Relaxed structures from a DFT study of one He atom in amorphous Si2N2O

They can include metastable forms, forms that only their symmetry keeps from distorting, and reference structures, such as a clean host or a free molecule. Many lattices were held, and may come from another functional. Learned potentials proposed many of the starting structures, and made any amorphous part.

A cell of the film with one added He (1 He, 44 N, 22 O and 44 Si atoms), relaxed in r2SCAN+rVV10:
111
Lattice="11.3373 0.2535 -0.1666 0.2492 10.9846 -0.1479 -0.1631 -0.1485 10.6137" pbc="T T T"
Si 9.516 6.408 0.105
N 3.447 2.309 0.205
N 6.624 4.736 0.215
O 6.669 9.066 0.214
N 3.689 10.611 0.245
Si 7.11 1.434 0.345
Si 10.746 4.36 0.344
N 10.915 9.674 0.27
Si 0.144 1.754 0.706
N 8.386 0.289 0.853
N 11.034 5.912 0.921
N 4.195 8.084 0.939
N 0.999 0.549 1.448
O 8.646 6.826 1.38
Si 2.996 5.069 1.473
Si 5.712 8.764 1.492
N 10.737 3.147 1.565
Si 6.16 4.059 1.635
Si 0.586 9.959 1.644
Si 2.825 10.974 1.625
N 6.387 2.249 1.662
Si 3.504 2.731 1.896
N 4.445 4.204 2.03
N 2.036 3.659 2.068
N 2.209 6.444 2.206
N 2.134 9.406 2.17
O 6.417 7.588 2.35
Si 3.079 7.937 2.286
Si 8.919 10.811 2.345
Si 0.488 6.15 2.526
Si 8.006 7.564 2.629
N 3.474 1.187 2.654
N 5.65 9.972 2.731
Si 0.575 3.348 2.93
O 11.251 7.846 2.881
N 8.765 9.134 2.852
N 10.781 10.629 2.87
Si 6.92 2.288 3.296
N 7.083 4.035 3.268
N 8.205 1.097 3.537
Si 10.329 8.991 3.548
Si 4.687 0.442 3.586
O 4.035 7.912 3.643
N 0.123 4.844 3.674
O 0.62 1.978 3.814
N 8.171 6.689 4.064
Si 5.094 9.052 4.184
Si -0.051 0.584 4.31
N 5.648 1.642 4.314
Si 7.693 5.046 4.526
N 4.153 10.433 4.587
O 1.404 10.685 4.746
Si 10.76 5.046 5.107
O 10.452 8.987 5.134
Si 8.486 1.172 5.269
N 10.202 1.321 5.371
N 9.128 4.55 5.437
He 2.009 7.492 5.376
N 6.338 8.628 5.375
Si 7.424 7.278 5.513
Si 2.814 10.852 5.503
O 11.033 6.503 5.737
N 7.596 2.593 5.81
N 6.66 5.74 5.846
Si 6.167 1.634 5.981
O 0.293 3.565 5.978
N 7.327 0.224 6.128
O 2.727 1.435 6.114
Si 10.949 2.482 6.415
Si 10.383 7.866 6.359
Si 6.784 9.849 6.597
N 8.677 7.693 6.677
Si 8.444 3.679 6.845
O 2.834 9.793 6.753
O 5.358 10.59 6.886
O 5.056 2.293 6.968
Si 3.488 2.038 7.444
Si 6.287 5.471 7.532
N 9.786 2.943 7.609
O 0.528 1.456 7.725
N 11.318 8.287 7.694
Si 4.038 10.195 7.757
O 4.724 5.307 7.982
O 2.253 6.207 8.05
N 7.363 4.247 8.054
N 7.239 9.341 8.186
N 2.821 3.401 8.254
O 6.743 6.802 8.348
Si 8.019 7.803 8.287
N 3.405 0.744 8.563
Si 3.268 5.057 8.626
Si 10.826 2.218 8.733
Si 1.318 7.368 8.687
O 9.657 9.904 8.795
N 4.658 9.146 8.93
O 2.259 8.554 9.3
Si 10.558 8.505 9.358
N 9.165 7.458 9.511
Si 6.19 9.746 9.454
Si 7.585 3.957 9.79
O 7.694 2.305 9.934
Si 2.297 3.222 9.896
N 10.303 1.207 9.963
O 0.429 7.125 10.022
N 5.725 0.42 10.106
Si 4.007 0.775 10.147
N 0.505 2.905 10.097
N 9.173 4.624 10.132
Si 3.541 8.893 10.19
Si 9.733 10.738 10.166
N 2.764 4.84 10.327

A cell of the film with one added He (1 He, 44 N, 22 O and 44 Si atoms), relaxed in r2SCAN+rVV10:
111
Lattice="11.3373 0.2535 -0.1666 0.2492 10.9846 -0.1479 -0.1631 -0.1485 10.6137" pbc="T T T"
Si 9.516 6.406 0.107
N 3.449 2.304 0.208
N 6.625 4.733 0.218
O 6.67 9.061 0.214
N 3.688 10.606 0.244
Si 7.11 1.432 0.347
Si 10.746 4.358 0.346
N 10.914 9.674 0.273
Si 0.144 1.752 0.708
N 8.386 0.288 0.856
N 11.034 5.911 0.923
N 4.197 8.08 0.938
N 1 0.548 1.45
O 8.645 6.825 1.381
Si 2.998 5.064 1.477
Si 5.713 8.762 1.492
N 10.738 3.145 1.567
Si 6.162 4.057 1.638
Si 0.586 9.958 1.645
Si 2.826 10.971 1.625
N 6.388 2.247 1.664
Si 3.506 2.727 1.897
N 4.447 4.2 2.034
N 2.038 3.655 2.071
N 2.21 6.441 2.208
N 2.133 9.404 2.168
Si 3.079 7.935 2.284
Si 8.92 10.809 2.347
O 6.417 7.587 2.353
Si 0.489 6.148 2.528
Si 8.007 7.562 2.631
N 3.476 1.183 2.655
N 5.653 9.971 2.73
Si 0.576 3.346 2.932
O 11.252 7.843 2.884
N 8.767 9.131 2.854
N 10.782 10.627 2.872
Si 6.923 2.286 3.298
N 7.086 4.032 3.27
N 8.207 1.095 3.539
Si 4.689 0.44 3.587
O 4.032 7.915 3.641
Si 10.33 8.989 3.55
N 0.125 4.841 3.674
O 0.621 1.976 3.816
N 8.173 6.687 4.065
Si 5.098 9.051 4.183
Si -0.049 0.582 4.312
N 5.649 1.641 4.316
Si 7.696 5.044 4.529
N 4.157 10.431 4.588
O 1.407 10.683 4.746
Si 10.765 5.047 5.109
O 10.452 8.989 5.137
Si 8.489 1.171 5.271
N 10.205 1.321 5.373
N 9.133 4.552 5.441
N 6.342 8.627 5.373
Si 7.427 7.275 5.514
Si 2.817 10.849 5.503
O 11.048 6.508 5.729
N 7.598 2.593 5.811
N 6.662 5.738 5.849
Si 6.17 1.634 5.982
O 0.296 3.566 5.981
N 7.329 0.224 6.131
O 2.73 1.432 6.116
He 3.733 7.016 6.066
Si 10.952 2.481 6.417
Si 10.388 7.864 6.359
Si 6.786 9.848 6.597
N 8.682 7.687 6.678
Si 8.447 3.679 6.848
O 2.836 9.788 6.751
O 5.36 10.586 6.886
O 5.058 2.291 6.97
Si 3.49 2.034 7.447
Si 6.288 5.468 7.535
N 9.789 2.942 7.611
O 0.529 1.455 7.727
N 11.318 8.282 7.698
Si 4.039 10.19 7.756
O 4.726 5.303 7.991
N 7.365 4.245 8.056
O 2.24 6.19 8.061
N 7.242 9.339 8.186
N 2.823 3.395 8.258
O 6.744 6.801 8.348
Si 8.021 7.799 8.287
N 3.406 0.739 8.564
Si 3.268 5.05 8.633
Si 10.828 2.216 8.735
Si 1.316 7.361 8.693
O 9.658 9.903 8.796
N 4.661 9.142 8.93
O 2.265 8.544 9.296
Si 10.558 8.505 9.361
N 9.166 7.457 9.513
Si 6.192 9.743 9.454
Si 7.586 3.954 9.792
O 7.694 2.302 9.935
Si 2.298 3.217 9.9
N 10.303 1.206 9.965
O 0.429 7.129 10.03
N 5.726 0.416 10.108
Si 4.008 0.77 10.148
N 0.507 2.902 10.1
N 9.173 4.622 10.134
Si 3.543 8.888 10.189
Si 9.733 10.737 10.167
N 2.767 4.833 10.333

A cell of the film with one added He (1 He, 44 N, 22 O and 44 Si atoms), relaxed in r2SCAN+rVV10:
111
Lattice="11.3373 0.2535 -0.1666 0.2492 10.9846 -0.1479 -0.1631 -0.1485 10.6137" pbc="T T T"
Si 9.514 6.403 0.108
N 3.448 2.308 0.206
N 6.618 4.732 0.214
O 6.669 9.062 0.219
Si 7.11 1.431 0.347
Si 10.742 4.354 0.348
N 10.912 9.67 0.276
N 3.696 10.611 0.252
Si 0.144 1.75 0.706
N 8.384 0.286 0.855
N 11.035 5.91 0.917
N 4.193 8.081 0.943
N 1 0.546 1.448
O 8.643 6.826 1.381
Si 2.996 5.066 1.475
Si 5.711 8.761 1.495
N 10.737 3.141 1.566
Si 6.159 4.057 1.637
Si 0.586 9.957 1.645
Si 2.826 10.972 1.629
N 6.387 2.247 1.664
Si 3.504 2.729 1.897
N 4.444 4.202 2.034
N 2.035 3.656 2.068
N 2.208 6.441 2.209
N 2.133 9.405 2.172
Si 3.076 7.935 2.291
Si 8.92 10.808 2.346
O 6.415 7.585 2.355
Si 0.487 6.147 2.525
Si 8.005 7.562 2.632
N 3.474 1.186 2.658
N 5.648 9.968 2.735
Si 0.575 3.343 2.93
O 11.248 7.842 2.881
N 8.765 9.132 2.854
N 10.781 10.627 2.871
Si 6.921 2.287 3.298
N 7.084 4.033 3.27
N 8.204 1.093 3.538
Si 10.329 8.989 3.548
Si 4.687 0.44 3.589
N 0.12 4.838 3.669
O 4.025 7.911 3.655
O 0.622 1.974 3.815
N 8.172 6.687 4.065
Si 5.092 9.049 4.19
Si -0.05 0.58 4.311
N 5.648 1.64 4.316
Si 7.694 5.044 4.529
N 4.155 10.433 4.592
O 1.406 10.683 4.748
Si 10.762 5.046 5.104
O 10.453 8.993 5.135
Si 8.486 1.169 5.269
N 10.202 1.318 5.37
N 9.13 4.551 5.442
N 6.34 8.627 5.377
Si 7.428 7.276 5.515
Si 2.815 10.85 5.506
O 11.046 6.512 5.716
N 7.595 2.592 5.806
N 6.663 5.739 5.848
Si 6.168 1.633 5.982
O 0.289 3.564 5.979
N 7.327 0.223 6.131
O 2.728 1.433 6.118
Si 10.948 2.477 6.415
Si 10.391 7.866 6.355
Si 6.785 9.848 6.601
N 8.685 7.688 6.677
Si 8.445 3.673 6.846
O 2.836 9.787 6.754
O 5.359 10.586 6.891
O 5.057 2.291 6.971
Si 3.488 2.037 7.448
Si 6.292 5.469 7.534
N 9.781 2.927 7.608
O 0.53 1.454 7.724
N 11.323 8.28 7.694
Si 4.038 10.191 7.761
O 4.731 5.302 7.987
N 7.366 4.243 8.056
O 2.276 6.225 8.058
He 11.187 5.267 8.161
N 7.244 9.338 8.189
N 2.821 3.403 8.255
O 6.751 6.799 8.35
Si 8.027 7.8 8.287
N 3.404 0.741 8.566
Si 3.273 5.058 8.631
Si 10.825 2.208 8.733
Si 1.331 7.383 8.69
O 9.662 9.897 8.796
N 4.662 9.143 8.934
O 2.26 8.579 9.297
Si 10.566 8.502 9.362
N 9.175 7.45 9.51
Si 6.193 9.742 9.457
Si 7.582 3.952 9.793
O 7.694 2.301 9.936
Si 2.296 3.22 9.898
N 10.303 1.2 9.964
O 0.447 7.139 10.028
N 5.727 0.417 10.107
Si 4.009 0.774 10.149
N 0.504 2.899 10.098
N 9.167 4.618 10.141
Si 3.544 8.896 10.195
Si 9.732 10.732 10.168
N 2.762 4.838 10.33

A cell of the film with one added He (1 He, 44 N, 22 O and 44 Si atoms), relaxed in r2SCAN+rVV10:
111
Lattice="11.3373 0.2535 -0.1666 0.2492 10.9846 -0.1479 -0.1631 -0.1485 10.6137" pbc="T T T"
Si 9.533 6.421 0.075
N 3.466 2.321 0.176
N 6.642 4.748 0.185
O 6.686 9.077 0.188
N 10.934 9.687 0.241
N 3.707 10.622 0.217
Si 7.128 1.447 0.315
Si 10.763 4.374 0.314
Si 0.162 1.767 0.677
N 8.404 0.302 0.824
N 11.05 5.926 0.892
N 4.212 8.095 0.914
O 8.659 6.84 1.349
N 1.017 0.563 1.419
Si 3.014 5.081 1.443
N 10.756 3.16 1.535
Si 5.729 8.776 1.465
N 6.406 2.262 1.632
Si 6.178 4.072 1.606
Si 0.604 9.972 1.615
Si 2.843 10.986 1.597
Si 3.523 2.744 1.866
N 2.054 3.672 2.038
N 4.463 4.216 2.001
N 2.151 9.42 2.141
N 2.226 6.456 2.177
O 6.433 7.601 2.325
Si 3.094 7.95 2.262
Si 8.938 10.824 2.316
Si 0.505 6.163 2.497
N 3.493 1.2 2.625
Si 8.023 7.577 2.6
N 5.665 9.983 2.704
N 8.783 9.147 2.821
N 10.799 10.642 2.841
Si 0.593 3.361 2.9
O 11.268 7.859 2.853
N 7.101 4.048 3.239
Si 6.939 2.301 3.267
N 8.223 1.109 3.508
Si 10.346 9.005 3.518
Si 4.705 0.455 3.559
N 0.141 4.856 3.643
O 4.042 7.926 3.626
O 0.638 1.991 3.785
N 8.191 6.703 4.034
Si 5.11 9.064 4.159
Si -0.033 0.597 4.281
N 5.666 1.656 4.285
Si 7.714 5.059 4.497
N 4.172 10.448 4.561
O 1.423 10.699 4.717
Si 10.783 5.062 5.078
O 10.469 9.005 5.105
Si 8.505 1.186 5.24
He 3.271 4.531 5.181
N 10.221 1.336 5.342
N 6.357 8.641 5.347
N 9.15 4.567 5.409
Si 7.445 7.291 5.484
Si 2.832 10.864 5.475
O 11.065 6.524 5.698
N 7.615 2.608 5.779
N 6.68 5.753 5.816
O 0.313 3.581 5.95
Si 6.187 1.649 5.951
N 7.345 0.239 6.101
O 2.745 1.447 6.087
Si 10.406 7.88 6.328
Si 10.969 2.497 6.385
N 8.7 7.703 6.647
Si 6.803 9.863 6.569
O 2.853 9.801 6.722
Si 8.464 3.693 6.816
O 5.075 2.304 6.94
O 5.376 10.6 6.859
Si 3.507 2.049 7.416
Si 6.306 5.484 7.501
N 9.806 2.957 7.579
O 0.547 1.47 7.695
N 11.338 8.299 7.664
Si 4.055 10.204 7.729
N 7.382 4.26 8.024
O 4.743 5.321 7.951
O 2.271 6.218 8.018
N 2.841 3.413 8.225
N 7.259 9.353 8.158
O 6.763 6.815 8.316
Si 8.039 7.815 8.257
N 3.422 0.754 8.534
Si 3.286 5.068 8.596
Si 10.845 2.231 8.704
Si 1.338 7.38 8.657
O 9.677 9.917 8.764
N 4.677 9.157 8.903
Si 10.578 8.518 9.328
O 2.28 8.564 9.271
Si 6.208 9.757 9.426
N 9.185 7.471 9.482
Si 7.603 3.969 9.76
N 10.321 1.22 9.934
O 7.711 2.317 9.903
Si 2.316 3.235 9.867
O 0.449 7.138 9.992
N 5.743 0.431 10.078
Si 4.025 0.786 10.118
N 0.524 2.918 10.068
N 9.19 4.637 10.103
Si 9.752 10.75 10.136
Si 3.559 8.904 10.164
N 2.783 4.853 10.298

A cell of the film with one added He (1 He, 44 N, 22 O and 44 Si atoms), relaxed in r2SCAN+rVV10:
111
Lattice="11.3373 0.2535 -0.1666 0.2492 10.9846 -0.1479 -0.1631 -0.1485 10.6137" pbc="T T T"
Si 9.512 6.399 0.122
N 3.453 2.308 0.229
N 6.642 4.707 0.239
O 6.658 9.056 0.249
N 10.917 9.667 0.29
N 3.679 10.617 0.277
Si 7.11 1.424 0.367
Si 10.748 4.356 0.364
Si 0.142 1.75 0.729
N 8.387 0.281 0.875
N 11.026 5.908 0.947
N 4.179 8.111 1.001
O 8.629 6.821 1.388
N 0.994 0.547 1.475
Si 3 5.069 1.494
Si 5.704 8.77 1.534
N 10.738 3.144 1.586
N 6.387 2.235 1.687
Si 6.167 4.045 1.659
Si 0.581 9.956 1.668
Si 2.818 10.975 1.66
Si 3.507 2.73 1.92
N 2.038 3.658 2.087
N 4.45 4.202 2.052
N 2.207 6.442 2.231
N 2.122 9.41 2.211
Si 3.067 7.942 2.335
O 6.409 7.586 2.384
Si 8.919 10.803 2.367
Si 0.487 6.144 2.549
Si 8.003 7.558 2.646
N 3.472 1.188 2.686
N 5.652 9.973 2.772
O 11.249 7.839 2.904
N 8.765 9.126 2.87
N 10.777 10.624 2.893
Si 0.577 3.343 2.95
Si 6.924 2.278 3.32
N 7.093 4.024 3.285
Si 4.684 0.443 3.62
N 8.204 1.085 3.563
Si 10.327 8.985 3.569
N 0.127 4.837 3.695
O 4.016 7.914 3.698
O 0.62 1.973 3.836
N 8.182 6.683 4.078
Si 5.09 9.05 4.223
Si -0.052 0.578 4.332
N 5.648 1.643 4.342
Si 7.706 5.038 4.538
N 4.153 10.435 4.622
O 1.402 10.68 4.774
Si 10.771 5.042 5.13
O 10.455 8.986 5.155
Si 8.487 1.161 5.294
N 10.203 1.316 5.394
N 6.341 8.62 5.403
N 9.138 4.545 5.455
Si 7.431 7.269 5.529
Si 2.809 10.845 5.534
N 7.601 2.586 5.83
N 6.669 5.727 5.849
O 11.051 6.503 5.751
Si 6.171 1.632 6.006
O 0.301 3.56 6.002
O 2.723 1.428 6.143
N 7.323 0.217 6.157
Si 10.955 2.475 6.436
Si 10.393 7.862 6.378
Si 6.783 9.84 6.628
N 8.686 7.687 6.692
O 2.829 9.781 6.782
Si 8.452 3.672 6.862
O 5.354 10.571 6.92
O 5.057 2.279 6.997
Si 3.487 2.027 7.471
Si 6.289 5.45 7.528
N 9.793 2.939 7.63
O 0.53 1.447 7.747
N 11.324 8.283 7.715
Si 4.032 10.182 7.789
O 4.721 5.269 7.952
N 7.367 4.234 8.069
O 2.263 6.207 8.069
N 7.236 9.327 8.216
N 2.817 3.39 8.276
O 6.748 6.787 8.332
Si 8.021 7.79 8.299
N 3.402 0.734 8.591
Si 3.271 5.044 8.631
Si 1.321 7.361 8.712
Si 10.831 2.212 8.755
O 9.657 9.896 8.815
N 4.65 9.137 8.97
O 2.254 8.544 9.342
Si 10.557 8.496 9.377
N 9.163 7.448 9.527
Si 6.185 9.733 9.484
Si 7.594 3.938 9.805
O 7.697 2.286 9.948
Si 2.3 3.22 9.922
N 10.305 1.201 9.984
He 5.099 6.521 10.019
O 0.423 7.108 10.039
N 5.723 0.408 10.133
N 0.508 2.901 10.12
N 9.178 4.614 10.146
Si 4.006 0.771 10.174
Si 3.531 8.897 10.234
Si 9.735 10.731 10.185
N 2.775 4.839 10.344
